Relaxed point defects in Mg4Ta2O9 (P3c1)

Each is one defect in a periodic cell, named by the atoms that it adds and removes. Nearby atoms may have rearranged, and its site needn't be the most stable one. Unless it was free, the lattice is the bulk crystal's, which may come from another functional.

Ta in place of one O atom (Mg32O71Ta17, charge +7), loosely relaxed in r2SCAN:
120
Lattice="10.3386 0 0 5.1693 8.9535 0 0 0 13.9663" pbc="T T T"
Mg 12.924 4.537 0.03
Mg 10.359 8.918 0.046
Mg 15.474 8.934 0.035
Mg 2.564 1.509 0.609
O 9.258 7.418 0.847
O 4.465 1.641 0.906
O 9.609 1.65 0.919
O 6.742 3.015 0.894
O 11.835 3.081 0.896
O 4.39 4.281 0.89
O 9.516 4.325 0.924
O 6.963 6.046 0.872
O 12.188 6.139 0.911
O 14.452 7.484 0.886
O 6.951 8.723 0.925
O 12.133 8.793 0.919
Mg 7.778 1.483 1.641
Mg 5.117 5.956 1.616
Mg 10.368 5.989 1.63
Ta 7.726 7.3 2.049
Ta 5.26 3.008 2.078
Ta 10.287 3.034 2.096
Ta 12.941 7.491 2.11
O 8.758 8.889 3.057
O 8.414 0.104 3.226
O 0.948 1.542 3.218
O 8.608 2.798 3.229
O 3.388 2.96 3.156
O 5.858 4.565 3.219
O 8.786 6.039 3.225
O 3.683 6.144 3.189
O 11.268 7.16 3.23
O 6.15 1.612 3.258
O 11.037 4.481 3.308
O 6.116 7.304 3.267
Ta 2.719 1.346 3.792
Mg 12.947 4.676 3.901
Mg 10.559 8.831 3.989
Mg 15.439 8.92 4.03
Mg 7.737 4.467 4.059
Ta 7.773 1.52 4.636
Ta 5.162 5.961 4.63
Ta 10.319 5.941 4.654
O 1.791 0.267 5.341
O 4.006 1.639 5.353
O 6.769 0.109 5.493
O 9.477 1.333 5.506
O 7.07 3.031 5.538
O 4.088 4.597 5.461
O 6.826 5.732 5.522
O 12.017 5.707 5.521
O 4.504 7.537 5.5
O 9.654 7.562 5.488
O 9.302 4.615 5.553
Mg 5.214 3.115 6.27
Mg 7.802 7.232 6.28
Mg 12.948 7.433 6.304
Mg 10.04 3.012 6.431
Ta 2.683 1.283 6.722
Mg 7.688 4.476 6.998
Mg 10.585 8.871 6.981
Mg 15.361 8.886 6.967
Mg 12.911 4.666 7.065
O 0.993 1.601 7.629
O 3.365 2.858 7.681
O 3.446 0.019 7.817
O 5.798 1.678 7.885
O 11.103 4.207 7.895
O 5.837 4.299 7.871
O 8.492 6.188 7.903
O 13.703 6.187 7.899
O 11.435 7.43 7.882
O 6.318 7.603 7.858
O 13.665 8.791 7.9
O 8.78 2.997 7.953
Mg 7.718 1.468 8.61
Mg 5.162 6.025 8.585
Mg 10.348 6.002 8.592
Mg 2.496 1.666 9.143
Ta 5.284 3.015 9.221
Ta 7.694 7.368 9.243
Ta 12.927 7.479 9.163
Ta 10.206 3.145 9.285
O 1.898 0.107 10.218
O 7.064 0.143 10.179
O 9.375 1.588 10.178
O 4.124 1.686 10.24
O 6.901 2.86 10.16
O 4.402 4.53 10.17
O 9.54 4.636 10.176
O 6.729 6.035 10.151
O 11.844 6.086 10.185
O 4.319 7.261 10.183
O 9.436 7.38 10.176
O 11.924 2.863 10.305
Mg 5.191 0.057 11.046
Mg 7.725 4.5 11.133
Mg 12.869 4.521 11.076
Mg 5.166 8.929 11.059
Ta 2.579 1.491 11.723
Ta 7.781 1.46 11.665
Ta 5.096 5.967 11.653
Ta 10.349 6.059 11.671
O 6.071 1.37 12.436
O 8.481 3.051 12.435
O 6.127 4.575 12.427
O 8.622 5.839 12.427
O 5.877 7.497 12.433
O 8.759 0.093 12.478
O 11.278 4.63 12.459
O 3.426 5.81 12.475
O 11.052 7.588 12.477
O 3.544 0.154 12.597
O 0.939 1.331 12.619
O 3.247 3.007 12.602
Mg 5.194 2.999 13.285
Mg 10.318 3.034 13.297
Mg 7.731 7.426 13.27
Mg 12.918 7.472 13.322
Mg 7.763 4.463 13.925

Ta in place of one O atom (Mg32O71Ta17, charge -1), loosely relaxed in r2SCAN:
120
Lattice="10.3386 0 0 5.1693 8.9535 0 0 0 13.9663" pbc="T T T"
Mg 10.343 0.024 0.214
O 4.429 1.622 0.871
O 6.715 2.994 0.908
O 11.849 3.039 0.93
O 4.368 4.278 0.874
O 9.527 4.296 0.911
O 7.036 6.093 0.916
O 12.198 6.095 0.896
O 9.283 7.491 0.859
O 14.451 7.487 0.948
O 12.088 8.742 0.941
O 6.985 8.77 0.925
O 9.57 1.65 0.973
Mg 2.585 1.506 1.586
Mg 7.733 1.464 1.638
Mg 5.174 5.952 1.594
Mg 10.343 5.969 1.593
Ta 5.183 2.974 2.083
Ta 7.78 7.436 2.129
Ta 12.911 7.438 2.148
Ta 10.334 3.006 2.157
O 6.032 7.269 3.148
O 3.326 0.072 3.176
O 8.449 0.088 3.181
O 1.033 1.58 3.162
O 6.196 1.582 3.205
O 3.461 2.784 3.172
O 8.612 2.827 3.22
O 5.869 4.556 3.183
O 11.052 4.57 3.214
O 3.593 6.035 3.19
O 8.79 6.061 3.201
O 11.203 7.266 3.203
Mg 5.182 8.952 3.9
Mg 2.604 4.454 4.047
Mg 10.357 8.943 4.038
Mg 7.759 4.487 4.063
Ta 2.622 1.481 4.595
Ta 7.762 1.508 4.623
Ta 5.184 5.956 4.597
Ta 10.363 5.956 4.643
O 1.641 0.042 5.371
O 9.493 1.363 5.396
O 1.894 3.019 5.426
O 6.866 5.835 5.442
O 4.431 7.526 5.392
O 6.827 0.093 5.494
O 4.312 1.346 5.454
O 7.054 3.042 5.478
O 4.205 4.584 5.458
O 9.361 4.579 5.478
O 12.064 5.812 5.478
O 9.672 7.517 5.457
Mg 5.196 3.009 6.328
Mg 12.961 7.432 6.336
Mg 10.382 3.018 6.367
Mg 7.821 7.436 6.379
Mg 5.192 8.946 6.603
Mg 10.408 8.952 6.942
Mg 7.813 4.44 7.024
Mg 12.938 4.51 6.992
O 11.224 1.57 7.693
O 3.708 3.072 7.81
O 11.162 4.282 7.818
O 6.191 7.616 7.842
O 8.658 8.728 7.798
O 5.938 1.654 7.873
O 8.883 2.953 7.909
O 6.006 4.299 7.865
O 8.419 6.125 7.855
O 13.731 6.172 7.898
O 11.47 7.494 7.87
O 13.906 8.828 7.969
Mg 2.769 1.487 8.399
Mg 7.758 1.508 8.63
Mg 10.271 5.903 8.556
Mg 5.263 5.97 8.583
Ta 5.182 2.996 9.125
Ta 0.354 0.185 9.192
Ta 10.463 2.875 9.173
Ta 12.902 7.439 9.178
Ta 7.787 7.584 9.213
O 4.158 1.626 10.101
O 1.834 3.063 10.131
O 7.02 0.073 10.184
O 6.897 2.802 10.193
O 4.504 4.612 10.157
O 9.67 4.571 10.224
O 6.734 6.051 10.204
O 11.981 6.1 10.23
O 9.525 7.289 10.179
O 4.361 7.427 10.229
O 9.262 1.441 10.347
Mg 5.098 0.032 11.03
Mg 7.793 4.471 10.985
Mg 2.649 4.499 11.109
Ta 2.304 1.412 11.328
Ta 5.229 5.931 11.623
Ta 10.297 5.96 11.605
Mg 15.365 8.905 11.628
Ta 7.701 1.505 11.655
O 3.391 0.058 12.201
O 5.962 1.325 12.444
O 3.176 3.018 12.401
O 3.493 5.838 12.432
O 8.441 3.045 12.482
O 6.13 4.517 12.473
O 11.29 4.628 12.516
O 8.603 5.822 12.457
O 11.009 7.527 12.472
O 8.568 0.116 12.649
O 0.82 1.366 12.611
O 5.825 7.424 12.651
Mg 4.987 2.925 13.201
Mg 10.331 3.016 13.326
Mg 12.86 7.402 13.323
Mg 7.751 7.501 13.274
Mg 2.565 4.421 13.9
Mg 7.732 4.46 13.927
Mg 10.35 8.944 13.917

Ta in place of one O atom (Mg32O71Ta17, charge -3), loosely relaxed in r2SCAN:
120
Lattice="10.3386 0 0 5.1693 8.9535 0 0 0 13.9663" pbc="T T T"
Mg 0.022 0.03 0.165
O 4.448 1.623 0.898
O 6.732 3.006 0.917
O 11.856 3.039 0.926
O 4.376 4.294 0.887
O 9.534 4.298 0.907
O 7.039 6.083 0.922
O 12.214 6.081 0.903
O 9.293 7.473 0.889
O 14.454 7.504 0.95
O 12.063 8.737 0.941
O 9.572 1.638 0.973
O 6.975 8.759 0.953
Mg 2.591 1.504 1.565
Mg 7.727 1.456 1.63
Mg 5.176 5.967 1.602
Mg 10.359 5.958 1.604
Ta 5.187 2.987 2.07
Ta 10.331 3.007 2.133
Ta 7.791 7.43 2.125
Ta 12.905 7.441 2.134
O 3.335 0.073 3.174
O 8.447 0.091 3.173
O 1.041 1.585 3.153
O 6.202 1.582 3.204
O 3.464 2.796 3.172
O 8.612 2.831 3.214
O 5.879 4.562 3.196
O 11.052 4.572 3.212
O 3.593 6.036 3.187
O 8.79 6.053 3.217
O 6.029 7.263 3.151
O 11.203 7.266 3.208
Mg 0.015 0.002 3.882
Mg 10.359 8.948 4.047
Mg 2.602 4.461 4.054
Mg 7.762 4.486 4.083
Ta 2.622 1.486 4.589
Ta 7.758 1.511 4.619
Ta 5.188 5.959 4.6
Ta 10.36 5.963 4.657
O 1.645 0.041 5.349
O 4.314 1.357 5.448
O 9.497 1.365 5.373
O 1.889 3.023 5.42
O 6.865 5.843 5.446
O 4.421 7.533 5.375
O 6.819 0.096 5.488
O 7.054 3.044 5.47
O 4.203 4.587 5.456
O 9.366 4.575 5.475
O 12.068 5.825 5.48
O 9.664 7.525 5.458
Mg 5.208 3.021 6.35
Mg 10.374 3.024 6.394
Mg 12.966 7.454 6.369
Mg 7.812 7.425 6.451
Mg 5.195 8.947 6.575
Mg 12.935 4.525 7.017
Mg 10.394 8.95 6.968
Mg 7.833 4.474 7.078
O 11.194 1.568 7.659
O 3.712 3.079 7.803
O 11.163 4.28 7.828
O 6.153 7.635 7.818
O 8.629 8.772 7.802
O 5.944 1.656 7.859
O 8.874 2.956 7.895
O 6.012 4.314 7.855
O 8.458 6.144 7.867
O 13.739 6.18 7.893
O 11.45 7.481 7.872
O 13.861 8.826 7.914
Mg 2.72 1.526 8.385
Mg 7.76 1.513 8.623
Mg 10.244 5.894 8.591
Mg 5.288 5.985 8.58
Ta 5.183 2.993 9.14
Ta 0.271 0.199 9.164
Ta 10.461 2.838 9.193
Ta 12.881 7.429 9.194
Ta 7.728 7.748 9.279
O 1.878 2.986 10.096
O 4.497 4.635 10.145
O 6.996 0.061 10.181
O 4.197 1.684 10.151
O 6.905 2.826 10.183
O 9.665 4.516 10.248
O 6.722 6.108 10.217
O 11.992 6.063 10.218
O 9.556 7.259 10.211
O 4.339 7.44 10.223
O 9.232 1.424 10.345
Mg 7.788 4.498 10.969
Mg 5.043 0.016 11.052
Mg 2.639 4.429 11.123
Ta 2.324 1.26 11.199
Ta 5.22 5.921 11.611
Ta 10.284 5.974 11.584
Mg 15.366 8.897 11.609
Ta 7.707 1.512 11.651
O 3.496 0.091 12.412
O 3.21 3.034 12.424
O 3.487 5.845 12.43
O 5.981 1.322 12.45
O 8.455 3.039 12.495
O 6.136 4.512 12.464
O 11.301 4.618 12.5
O 8.594 5.815 12.467
O 11.04 7.502 12.498
O 8.567 0.1 12.643
O 0.836 1.291 12.604
O 5.814 7.409 12.659
Mg 4.979 2.901 13.163
Mg 10.397 2.98 13.257
Mg 12.86 7.395 13.312
Mg 7.75 7.51 13.251
Mg 2.581 4.399 13.851
Mg 7.747 4.46 13.905
Mg 10.285 8.941 13.857

Ta in place of one O atom (Mg32O71Ta17, charge +2, atomic moments summing to 0.7 μB), loosely relaxed in r2SCAN:
120
Lattice="10.3386 0 0 5.1693 8.9535 0 0 0 13.9663" pbc="T T T"
Mg 10.313 0.01 0.013
Mg 12.93 4.51 0.006
Mg 10.348 8.946 0.008
O 4.464 1.663 0.871
O 9.565 1.68 0.865
O 6.721 3.03 0.878
O 11.832 3.055 0.865
O 4.408 4.322 0.872
O 9.52 4.336 0.875
O 7.01 6.112 0.885
O 12.184 6.134 0.904
O 9.279 7.474 0.875
O 14.443 7.505 0.898
O 6.949 8.754 0.885
O 12.128 8.78 0.902
Mg 2.583 1.513 1.328
Mg 7.747 1.492 1.62
Mg 5.168 5.997 1.615
Mg 10.345 5.989 1.619
Ta 5.213 3.023 2.102
Ta 10.278 3.032 2.096
Ta 7.765 7.44 2.125
Ta 12.919 7.476 2.137
O 11.217 1.557 3.122
O 3.426 2.953 3.092
O 3.382 0.005 3.153
O 8.438 0.102 3.204
O 6.161 1.612 3.213
O 8.599 2.815 3.197
O 11.043 4.547 3.212
O 5.878 4.577 3.205
O 8.78 6.047 3.201
O 3.624 6.103 3.202
O 6.053 7.289 3.214
O 11.213 7.268 3.217
Mg 7.752 4.477 4.046
Mg 12.943 4.57 4.027
Mg 5.177 0 4.075
Mg 15.483 8.935 4.066
Ta 2.538 1.564 4.169
Ta 7.751 1.488 4.624
Ta 5.18 5.978 4.627
Ta 10.329 5.975 4.626
O 1.679 0.066 5.489
O 6.762 0.104 5.481
O 4.25 1.307 5.501
O 9.432 1.308 5.494
O 7.062 3.041 5.488
O 4.188 4.595 5.483
O 9.339 4.594 5.483
O 6.861 5.788 5.491
O 12.035 5.786 5.482
O 4.458 7.519 5.488
O 9.632 7.503 5.506
Mg 5.221 3.01 6.268
Mg 10.273 3.008 6.265
Mg 7.755 7.393 6.295
Mg 12.912 7.47 6.312
Ta 2.516 1.603 6.584
Mg 7.749 4.475 6.956
Mg 12.927 4.587 6.971
Mg 10.373 8.931 6.962
Mg 15.442 8.899 6.959
O 3.532 2.909 7.845
O 5.869 1.65 7.892
O 11.204 1.623 7.866
O 8.836 2.994 7.868
O 5.91 4.284 7.862
O 11.145 4.282 7.896
O 8.492 6.15 7.879
O 13.67 6.15 7.887
O 6.224 7.514 7.9
O 11.396 7.492 7.882
O 13.698 8.78 7.886
O 8.483 8.892 7.882
Mg 7.752 1.49 8.594
Mg 5.157 5.976 8.607
Mg 10.342 5.985 8.602
Mg 2.593 1.47 9.07
Ta 7.726 7.43 9.145
Ta 12.916 7.475 9.133
Ta 5.222 2.988 9.156
Ta 10.317 3.041 9.152
O 7.052 0.111 10.177
O 9.337 1.583 10.161
O 6.88 2.828 10.158
O 4.435 4.553 10.155
O 9.624 4.56 10.167
O 6.735 6.063 10.164
O 11.89 6.071 10.176
O 4.301 7.278 10.184
O 9.47 7.306 10.167
O 1.911 0.057 10.288
O 4.162 1.637 10.278
O 1.679 2.789 10.27
Mg 12.903 4.485 11.048
Mg 5.171 8.948 11.049
Mg 5.174 0.02 11.05
Mg 7.749 4.49 11.05
Ta 7.771 1.479 11.623
Ta 5.14 5.977 11.623
Ta 10.344 6.007 11.623
Ta 2.579 1.499 11.771
O 6.074 1.352 12.447
O 8.469 3.053 12.422
O 6.144 4.577 12.423
O 11.304 4.601 12.446
O 8.632 5.83 12.425
O 3.576 0.103 12.534
O 8.739 0.096 12.46
O 0.871 1.337 12.53
O 3.291 3.061 12.531
O 3.454 5.821 12.457
O 5.87 7.504 12.457
O 11.059 7.538 12.461
Mg 5.194 2.997 13.294
Mg 10.316 3.02 13.291
Mg 7.737 7.439 13.313
Mg 12.923 7.468 13.321
Mg 7.743 4.497 13.926

Ta in place of one O atom (Mg32O71Ta17, charge +4, atomic moments summing to 0.6 μB), loosely relaxed in r2SCAN:
120
Lattice="10.3386 0 0 5.1693 8.9535 0 0 0 13.9663" pbc="T T T"
Mg 12.925 4.541 0.02
Mg 10.373 8.932 0.027
Mg 15.464 8.943 0.031
Mg 2.573 1.512 0.712
O 4.476 1.647 0.898
O 9.592 1.678 0.884
O 6.738 3.028 0.894
O 11.829 3.083 0.883
O 4.397 4.295 0.887
O 9.512 4.35 0.892
O 6.997 6.086 0.897
O 12.173 6.147 0.911
O 9.265 7.481 0.888
O 14.441 7.487 0.902
O 6.934 8.738 0.919
O 12.144 8.789 0.91
Mg 7.772 1.485 1.638
Mg 5.145 5.977 1.633
Mg 10.347 6.008 1.638
Ta 5.247 3.011 2.096
Ta 10.266 3.06 2.092
Ta 7.743 7.389 2.117
Ta 12.921 7.482 2.143
O 8.428 0.104 3.218
O 6.158 1.607 3.231
O 11.187 1.555 3.198
O 8.602 2.812 3.204
O 3.428 2.987 3.176
O 11.051 4.526 3.242
O 5.864 4.563 3.218
O 8.783 6.029 3.209
O 3.638 6.116 3.205
O 11.227 7.242 3.234
O 6.059 7.282 3.237
O 8.604 8.854 3.252
Ta 2.583 1.482 3.909
Mg 12.937 4.624 4.005
Mg 7.745 4.473 4.056
Mg 10.415 8.917 4.098
Mg 15.449 8.911 4.083
Ta 7.757 1.498 4.638
Ta 5.169 5.963 4.644
Ta 10.319 5.964 4.645
O 1.669 0.106 5.466
O 6.769 0.114 5.504
O 9.442 1.318 5.506
O 4.239 1.37 5.472
O 7.07 3.046 5.504
O 4.146 4.582 5.485
O 9.326 4.59 5.504
O 6.851 5.784 5.506
O 12.026 5.753 5.504
O 4.457 7.513 5.504
O 9.654 7.505 5.528
Mg 5.234 3.034 6.274
Mg 10.191 3.011 6.332
Mg 7.761 7.389 6.284
Mg 12.91 7.462 6.319
Ta 2.556 1.546 6.514
Mg 7.735 4.486 6.965
Mg 12.923 4.613 7.016
Mg 10.4 8.923 6.979
Mg 15.429 8.897 6.966
O 11.257 1.64 7.757
O 3.496 2.87 7.75
O 8.461 8.93 7.804
O 5.864 1.656 7.9
O 8.832 2.992 7.89
O 5.885 4.287 7.865
O 11.132 4.276 7.892
O 8.494 6.165 7.88
O 13.671 6.159 7.904
O 6.228 7.522 7.9
O 11.405 7.496 7.894
O 13.703 8.781 7.902
Mg 7.755 1.482 8.597
Mg 5.148 5.983 8.612
Mg 10.347 6.003 8.596
Mg 2.583 1.484 9.027
Ta 12.92 7.483 9.144
Ta 5.257 2.991 9.175
Ta 10.297 3.078 9.185
Ta 7.709 7.408 9.153
O 7.066 0.13 10.187
O 4.157 1.638 10.245
O 9.366 1.588 10.171
O 1.678 2.801 10.241
O 6.891 2.844 10.16
O 4.426 4.538 10.163
O 9.611 4.57 10.167
O 6.741 6.062 10.163
O 11.875 6.081 10.184
O 4.304 7.266 10.196
O 9.459 7.333 10.169
O 1.901 0.071 10.258
Mg 5.189 0.032 11.047
Mg 7.749 4.498 11.074
Mg 12.892 4.5 11.051
Mg 5.17 8.934 11.054
Ta 7.782 1.474 11.639
Ta 5.128 5.975 11.636
Ta 10.349 6.031 11.634
Ta 2.58 1.496 11.692
O 6.079 1.362 12.446
O 8.475 3.056 12.428
O 6.144 4.577 12.427
O 11.298 4.61 12.442
O 8.633 5.836 12.428
O 8.755 0.101 12.475
O 3.448 5.81 12.471
O 5.873 7.502 12.459
O 11.054 7.559 12.474
O 3.549 0.148 12.581
O 0.928 1.341 12.584
O 3.264 3.015 12.577
Mg 5.198 3.002 13.286
Mg 10.316 3.032 13.286
Mg 7.736 7.431 13.305
Mg 12.925 7.471 13.332
Mg 7.746 4.492 13.918

Ta in place of one O atom (Mg32O71Ta17, charge +6, atomic moments summing to 0.5 μB), loosely relaxed in r2SCAN:
120
Lattice="10.3386 0 0 5.1693 8.9535 0 0 0 13.9663" pbc="T T T"
Mg 12.923 4.539 0.031
Mg 10.366 8.925 0.038
Mg 15.464 8.937 0.032
Mg 2.569 1.502 0.673
O 4.472 1.643 0.904
O 9.603 1.666 0.902
O 6.743 3.023 0.895
O 11.836 3.079 0.893
O 4.39 4.286 0.897
O 9.515 4.341 0.908
O 6.978 6.065 0.886
O 12.176 6.143 0.914
O 9.257 7.455 0.871
O 14.443 7.485 0.893
O 6.934 8.725 0.914
O 12.14 8.792 0.911
Mg 7.778 1.482 1.638
Mg 5.125 5.967 1.627
Mg 10.354 6.004 1.637
Ta 5.261 3.005 2.085
Ta 10.274 3.052 2.09
Ta 7.726 7.344 2.078
Ta 12.926 7.489 2.127
O 8.657 8.913 3.148
O 8.428 0.104 3.218
O 0.91 1.54 3.213
O 6.165 1.609 3.242
O 8.612 2.805 3.218
O 3.411 2.966 3.191
O 5.86 4.559 3.222
O 8.782 6.043 3.218
O 3.659 6.131 3.198
O 11.241 7.213 3.235
O 11.043 4.504 3.273
O 6.084 7.283 3.251
Ta 2.64 1.429 3.888
Mg 12.939 4.657 3.941
Mg 10.47 8.888 4.046
Mg 7.743 4.47 4.058
Mg 15.444 8.902 4.05
Ta 7.771 1.505 4.63
Ta 5.161 5.951 4.636
Ta 10.318 5.956 4.646
O 1.754 0.142 5.41
O 4.17 1.429 5.415
O 6.773 0.112 5.496
O 9.47 1.319 5.501
O 7.078 3.033 5.523
O 4.108 4.575 5.472
O 9.312 4.604 5.527
O 12.022 5.724 5.508
O 6.833 5.751 5.516
O 4.482 7.517 5.502
O 9.655 7.53 5.51
Mg 5.23 3.066 6.269
Mg 7.774 7.302 6.274
Mg 12.929 7.449 6.308
Mg 10.089 3.01 6.383
Ta 2.639 1.382 6.647
Mg 7.708 4.486 6.978
Mg 12.92 4.656 7.035
Mg 10.508 8.9 6.957
Mg 15.39 8.881 6.956
O 0.973 1.621 7.67
O 3.397 2.87 7.691
O 3.367 0.037 7.784
O 5.822 1.673 7.896
O 8.806 2.995 7.924
O 11.117 4.235 7.877
O 5.854 4.293 7.868
O 8.492 6.191 7.889
O 13.683 6.179 7.9
O 11.421 7.476 7.887
O 6.277 7.568 7.889
O 13.691 8.788 7.901
Mg 7.738 1.473 8.597
Mg 5.145 6.006 8.595
Mg 10.351 6.011 8.581
Mg 2.539 1.573 9.113
Ta 5.288 3.009 9.211
Ta 10.245 3.125 9.242
Ta 7.689 7.366 9.22
Ta 12.924 7.487 9.152
O 1.906 0.083 10.237
O 7.069 0.146 10.182
O 9.381 1.593 10.172
O 4.142 1.671 10.241
O 6.907 2.86 10.159
O 4.413 4.534 10.167
O 9.57 4.61 10.164
O 6.738 6.032 10.158
O 11.854 6.086 10.179
O 4.314 7.259 10.19
O 9.444 7.365 10.168
O 11.967 2.832 10.267
Mg 5.192 0.051 11.044
Mg 7.74 4.497 11.119
Mg 12.876 4.513 11.059
Mg 5.17 8.929 11.054
Ta 2.58 1.499 11.722
Ta 7.786 1.464 11.657
Ta 5.101 5.969 11.654
Ta 10.352 6.052 11.654
O 6.078 1.37 12.439
O 8.481 3.054 12.433
O 6.134 4.576 12.431
O 11.285 4.621 12.445
O 8.628 5.841 12.425
O 5.876 7.497 12.441
O 8.76 0.094 12.475
O 3.43 5.81 12.477
O 11.054 7.58 12.473
O 3.548 0.156 12.591
O 0.931 1.337 12.599
O 3.256 3.017 12.591
Mg 5.196 3 13.288
Mg 10.318 3.034 13.291
Mg 7.733 7.431 13.284
Mg 12.919 7.473 13.331
Mg 7.755 4.478 13.924

Ta in place of one O atom (Mg32O71Ta17, charge -2, atomic moments summing to 0.7 μB), loosely relaxed in r2SCAN:
120
Lattice="10.3386 0 0 5.1693 8.9535 0 0 0 13.9663" pbc="T T T"
Mg 10.354 0.029 0.188
O 4.438 1.624 0.882
O 6.726 3.001 0.912
O 11.853 3.039 0.927
O 4.372 4.286 0.878
O 9.531 4.297 0.907
O 7.035 6.088 0.919
O 12.206 6.084 0.898
O 9.288 7.479 0.875
O 14.451 7.498 0.946
O 12.064 8.738 0.936
O 6.98 8.765 0.941
O 9.569 1.644 0.971
Mg 2.589 1.506 1.575
Mg 7.726 1.456 1.63
Mg 5.172 5.961 1.598
Mg 10.351 5.963 1.6
Ta 5.185 2.982 2.072
Ta 10.33 3.006 2.144
Ta 7.786 7.43 2.127
Ta 12.903 7.441 2.137
O 3.33 0.073 3.175
O 8.446 0.091 3.175
O 1.037 1.583 3.159
O 6.198 1.583 3.204
O 3.463 2.791 3.171
O 8.61 2.829 3.219
O 5.874 4.559 3.19
O 11.051 4.571 3.214
O 3.591 6.037 3.188
O 8.79 6.055 3.213
O 6.028 7.265 3.151
O 11.2 7.264 3.206
Mg 0.013 0.001 3.891
Mg 10.358 8.947 4.042
Mg 2.603 4.458 4.051
Mg 7.76 4.486 4.077
Ta 2.622 1.485 4.592
Ta 7.757 1.51 4.622
Ta 5.185 5.957 4.598
Ta 10.363 5.958 4.653
O 1.645 0.043 5.36
O 9.493 1.365 5.382
O 1.892 3.021 5.426
O 6.864 5.838 5.448
O 4.425 7.529 5.384
O 6.824 0.094 5.492
O 4.312 1.352 5.453
O 7.055 3.044 5.479
O 4.202 4.586 5.461
O 9.364 4.576 5.482
O 12.067 5.82 5.483
O 9.668 7.522 5.46
Mg 5.202 3.016 6.338
Mg 10.378 3.017 6.383
Mg 7.816 7.429 6.413
Mg 12.967 7.447 6.357
Mg 5.193 8.948 6.585
Mg 12.934 4.519 7.005
Mg 10.405 8.952 6.953
Mg 7.826 4.464 7.056
O 11.208 1.564 7.681
O 3.71 3.076 7.806
O 11.163 4.273 7.832
O 6.173 7.636 7.836
O 8.649 8.747 7.8
O 5.946 1.657 7.866
O 8.88 2.957 7.905
O 6.011 4.306 7.864
O 8.44 6.145 7.869
O 13.737 6.176 7.897
O 11.462 7.489 7.875
O 13.893 8.828 7.945
Mg 2.745 1.505 8.381
Mg 7.764 1.509 8.63
Mg 10.256 5.898 8.575
Mg 5.278 5.982 8.581
Ta 5.183 2.992 9.133
Ta 0.302 0.202 9.203
Ta 10.456 2.846 9.189
Ta 12.895 7.434 9.192
Ta 7.754 7.68 9.244
O 4.173 1.64 10.112
O 1.862 3.023 10.11
O 4.504 4.62 10.146
O 7.008 0.068 10.184
O 6.898 2.817 10.187
O 9.67 4.539 10.231
O 6.733 6.087 10.207
O 11.991 6.076 10.223
O 9.544 7.276 10.187
O 4.359 7.438 10.223
O 9.249 1.434 10.346
Mg 5.077 0.024 11.044
Mg 7.791 4.485 10.974
Mg 2.648 4.459 11.12
Ta 2.31 1.327 11.258
Ta 5.226 5.925 11.616
Ta 10.286 5.968 11.594
Mg 15.36 8.898 11.624
Ta 7.706 1.513 11.653
O 3.46 0.079 12.328
O 5.973 1.328 12.443
O 3.187 3.019 12.407
O 3.492 5.842 12.429
O 8.451 3.044 12.488
O 6.133 4.513 12.466
O 11.294 4.622 12.503
O 8.597 5.819 12.461
O 11.028 7.511 12.48
O 8.563 0.11 12.649
O 0.833 1.324 12.603
O 5.821 7.415 12.655
Mg 4.972 2.91 13.173
Mg 10.368 2.995 13.291
Mg 12.857 7.398 13.316
Mg 7.751 7.509 13.263
Mg 2.574 4.405 13.868
Mg 7.739 4.461 13.915
Mg 10.298 8.944 13.868
